Relaxed structures: Im-3m Nb(110) on Pbcn Mo2C(010)

10 cells of Nb(110) on 3 of Mo2C(010), with [3-31] along [10-1]; the film is strained by −0.7% and −3.2% in the plane and +3.2% along its normal. The learned potential PET-MAD placed the film on the substrate, for up to three pairs of terminations. DFT then relaxed up to 6 Å on each side of the interface, with the rest of the substrate held and the rest of the film rigid, and the same atoms of each slab alone.

The interface (C24Mo48Nb50), relaxed in r2SCAN+rVV10:
122
Lattice="4.7209 5.2073 0 -9.4419 5.2073 0 0 0 35.84" pbc="T T F"
C -2.362 1.304 6.822
C -7.083 6.511 6.822
C -2.362 6.511 6.822
Mo -1.381 3.021 7.044
Mo -8.051 4.79 7.045
Mo -3.33 4.79 7.045
Mo 1.39 4.79 7.045
Mo -6.102 8.228 7.044
Mo -1.382 8.228 7.044
Mo -3.512 2.192 8.417
Mo 1.208 2.192 8.417
C -4.719 3.905 8.352
C 0.002 3.905 8.352
Mo -5.931 5.616 8.416
Mo -1.21 5.616 8.416
Mo 3.511 5.616 8.416
Mo -3.513 7.399 8.417
C -4.719 9.113 8.352
C -0.001 1.301 9.898
Mo -1.198 3.012 9.87
Mo -8.246 4.797 9.873
Mo -3.525 4.797 9.873
Mo 1.195 4.797 9.873
C -4.721 6.508 9.898
C -0.001 6.508 9.898
Mo -5.919 8.219 9.87
Mo -1.198 8.219 9.87
Mo -3.566 2.193 11.416
Mo 1.155 2.193 11.416
C -2.36 3.904 11.409
C 2.361 3.904 11.409
Mo -5.875 5.616 11.416
Mo -1.155 5.616 11.416
Mo 3.566 5.616 11.416
Mo -3.566 7.4 11.416
C -2.36 9.112 11.409
Mo -1.182 3.025 12.929
Mo -8.26 4.784 12.929
Mo -3.535 4.786 12.913
Mo 1.191 4.777 12.939
C -7.083 6.51 12.879
C -2.361 6.508 12.877
C 2.362 6.507 12.879
Mo -5.912 8.24 12.939
Mo -1.186 8.231 12.913
Mo -3.516 2.185 14.419
Mo 1.181 2.192 14.414
C -4.721 3.904 14.391
C -0.003 3.904 14.434
Mo -5.926 5.624 14.419
Mo -1.203 5.599 14.409
Mo 3.541 5.617 14.413
Mo -3.518 7.419 14.41
C -4.718 9.113 14.436
C 0.001 1.3 15.928
Mo -3.562 4.789 15.891
C -4.733 6.508 15.91
C 0.011 6.509 15.91
Mo -1.16 8.228 15.892
Mo -1.167 3.067 15.978
Mo -8.273 4.741 15.982
Mo 1.187 4.778 15.953
Mo -5.91 8.239 15.954
Mo 1.353 2.065 17.34
Mo -1.313 5.636 17.295
Mo 3.366 5.745 17.337
Mo -3.408 7.378 17.295
Mo -3.479 2.174 17.408
Mo -5.964 5.639 17.409
C -6.928 3.838 17.497
C 2.357 3.906 17.531
C -2.507 3.967 17.489
Nb 0.94 4.081 19.281
Nb -5.685 8.934 19.285
Nb -4.738 3.902 19.38
Nb -1.888 3.799 19.518
Nb -2.861 9.221 19.517
Nb -0.013 1.303 19.566
Nb -3.804 6.421 19.636
Nb -0.945 6.595 19.639
Nb 1.921 6.462 19.78
Nb -6.669 6.554 19.784
Nb 1.864 2.62 21.947
Nb 2.828 5.192 21.946
Nb -3.796 2.62 21.974
Nb -0.95 2.612 21.992
Nb -8.522 5.199 21.993
Nb -5.676 5.192 21.975
Nb -2.825 5.208 21.985
Nb -0.019 5.194 21.978
Nb -4.732 7.824 21.979
Nb -1.926 7.81 21.984
Nb -0.017 1.303 24.379
Nb -4.737 3.906 24.379
Nb -1.905 3.906 24.379
Nb 0.928 3.906 24.379
Nb -6.626 6.51 24.379
Nb -3.793 6.51 24.379
Nb -0.961 6.51 24.379
Nb 1.872 6.51 24.379
Nb -5.682 9.114 24.379
Nb -2.849 9.114 24.379
Nb -3.794 2.607 26.784
Nb -0.962 2.607 26.784
Nb 1.871 2.607 26.784
Nb -8.515 5.211 26.784
Nb -5.683 5.211 26.784
Nb -2.85 5.211 26.784
Nb -0.018 5.211 26.784
Nb 2.815 5.211 26.784
Nb -4.738 7.814 26.784
Nb -1.906 7.814 26.784
Nb -0.019 1.305 29.07
Nb -4.74 3.908 29.07
Nb -1.908 3.908 29.07
Nb 0.925 3.908 29.07
Nb -6.629 6.512 29.07
Nb -3.796 6.512 29.07
Nb -0.964 6.512 29.07
Nb 1.869 6.512 29.07
Nb -5.685 9.116 29.07
Nb -2.852 9.116 29.07

The strained slab of Im-3m Nb(110) alone (Nb50), relaxed in r2SCAN+rVV10:
50
Lattice="4.7209 5.2073 0 -9.4419 5.2073 0 0 0 22.4" pbc="T T F"
Nb -0.018 1.301 6.49
Nb -4.739 3.905 6.49
Nb -1.906 3.905 6.49
Nb 0.926 3.905 6.49
Nb -6.627 6.508 6.49
Nb -3.795 6.508 6.49
Nb -0.962 6.508 6.49
Nb 1.87 6.508 6.49
Nb -5.683 9.112 6.49
Nb -2.851 9.112 6.49
Nb -3.795 2.601 8.797
Nb -0.962 2.601 8.797
Nb 1.87 2.601 8.797
Nb -8.516 5.205 8.797
Nb -5.683 5.205 8.797
Nb -2.851 5.205 8.797
Nb -0.018 5.205 8.797
Nb 2.814 5.205 8.797
Nb -4.739 7.809 8.797
Nb -1.907 7.809 8.797
Nb -0.018 1.3 11.197
Nb -4.739 3.903 11.197
Nb -1.906 3.903 11.197
Nb 0.926 3.903 11.197
Nb -6.627 6.507 11.197
Nb -3.794 6.507 11.197
Nb -0.962 6.507 11.197
Nb 1.871 6.507 11.197
Nb -5.683 9.11 11.197
Nb -2.85 9.11 11.197
Nb -3.795 2.604 13.602
Nb -0.963 2.604 13.602
Nb 1.87 2.604 13.602
Nb -8.516 5.208 13.602
Nb -5.684 5.208 13.602
Nb -2.851 5.208 13.602
Nb -0.019 5.208 13.602
Nb 2.814 5.208 13.602
Nb -4.74 7.811 13.602
Nb -1.907 7.811 13.602
Nb -0.021 1.302 15.888
Nb -4.742 3.905 15.888
Nb -1.909 3.905 15.888
Nb 0.923 3.905 15.888
Nb -6.63 6.509 15.888
Nb -3.797 6.509 15.888
Nb -0.965 6.509 15.888
Nb 1.868 6.509 15.888
Nb -5.686 9.113 15.888
Nb -2.853 9.113 15.888

The interface (C24Mo48Nb50), relaxed in r2SCAN+rVV10:
122
Lattice="4.7209 5.2073 0 -9.4419 5.2073 0 0 0 35.84" pbc="T T F"
C -2.362 3.9 6.818
C 2.359 3.9 6.818
C -2.362 9.107 6.818
Mo -3.614 2.352 7.153
Mo 1.107 2.352 7.153
Mo -5.833 5.447 7.151
Mo -1.112 5.447 7.151
Mo 3.609 5.447 7.151
Mo -3.614 7.559 7.153
C -7.082 6.504 8.348
C -2.361 6.504 8.348
C 2.36 6.504 8.348
Mo -1.098 3.008 8.365
Mo -8.344 4.793 8.364
Mo -3.623 4.793 8.364
Mo 1.098 4.793 8.364
Mo -5.819 8.215 8.365
Mo -1.098 8.215 8.365
Mo -3.51 2.175 9.94
Mo 1.21 2.175 9.94
C -4.721 3.903 9.949
C 0 3.903 9.949
Mo -5.933 5.632 9.941
Mo -1.212 5.632 9.941
Mo 3.509 5.632 9.941
Mo -3.51 7.382 9.94
C -4.721 9.111 9.949
C 0 1.301 11.409
Mo -1.208 3.016 11.406
Mo -8.236 4.793 11.409
Mo -3.515 4.793 11.409
Mo 1.206 4.793 11.409
C -4.721 6.508 11.409
C 0 6.508 11.409
Mo -5.929 8.223 11.406
Mo -1.208 8.223 11.406
C -7.074 3.913 12.948
C 2.351 3.89 12.948
Mo -1.171 5.631 12.947
Mo 3.548 5.62 12.935
Mo -3.551 7.391 12.937
Mo -3.553 2.173 12.95
Mo 1.162 2.169 12.958
C -2.362 3.902 12.951
Mo -5.886 5.635 12.956
Mo -1.13 3.002 14.384
Mo -8.295 4.787 14.398
Mo -3.594 4.801 14.385
Mo 1.15 4.774 14.411
C -2.364 6.509 14.439
C 2.362 6.5 14.439
Mo -5.869 8.22 14.395
Mo -1.156 8.237 14.413
C -7.084 6.506 14.479
Mo -3.514 2.2 15.972
Mo 1.203 2.168 16.027
C -4.709 3.927 15.987
C -0.017 3.873 15.983
Mo -5.928 5.63 16.02
Mo -1.213 5.601 15.972
Mo 3.505 5.61 15.983
Mo -3.509 7.394 15.986
C -4.721 9.105 15.968
Mo -1.264 2.913 17.3
Mo -8.188 4.823 17.328
Mo -3.464 4.886 17.303
Mo 1.236 4.863 17.288
Mo -1.239 8.142 17.299
Mo -5.981 8.183 17.32
C 0 6.505 17.417
C -0.077 1.216 17.558
C -4.649 6.585 17.569
Nb -1.803 1.167 19.433
Nb 0.962 1.362 19.507
Nb -5.711 6.333 19.486
Nb -2.926 6.54 19.462
Nb -0.008 6.463 19.527
Nb -3.747 3.711 19.648
Nb 1.927 3.85 19.665
Nb -6.674 3.854 19.686
Nb -0.99 4.006 19.666
Nb -4.732 9.056 19.68
Nb -2.81 2.52 21.953
Nb 0.001 2.558 21.987
Nb -7.566 5.139 21.966
Nb -4.735 5.126 21.989
Nb -1.921 5.169 21.963
Nb 0.957 5.151 21.992
Nb 3.793 5.179 21.984
Nb -3.812 7.712 21.986
Nb -0.966 7.746 22.001
Nb -6.619 7.757 21.964
Nb -1.893 1.236 24.373
Nb 0.939 1.236 24.373
Nb -6.614 3.84 24.373
Nb -3.782 3.84 24.373
Nb -0.949 3.84 24.373
Nb 1.883 3.84 24.373
Nb -5.67 6.443 24.373
Nb -2.838 6.443 24.373
Nb -0.005 6.443 24.373
Nb -4.726 9.047 24.373
Nb -2.839 2.541 26.778
Nb -0.006 2.541 26.778
Nb -7.559 5.144 26.778
Nb -4.727 5.144 26.778
Nb -1.894 5.144 26.778
Nb 0.938 5.144 26.778
Nb 3.771 5.144 26.778
Nb -6.615 7.748 26.778
Nb -3.783 7.748 26.778
Nb -0.95 7.748 26.778
Nb -1.896 1.238 29.064
Nb 0.936 1.238 29.064
Nb -6.617 3.842 29.064
Nb -3.785 3.842 29.064
Nb -0.952 3.842 29.064
Nb 1.88 3.842 29.064
Nb -5.673 6.445 29.064
Nb -2.84 6.445 29.064
Nb -0.008 6.445 29.064
Nb -4.729 9.049 29.064
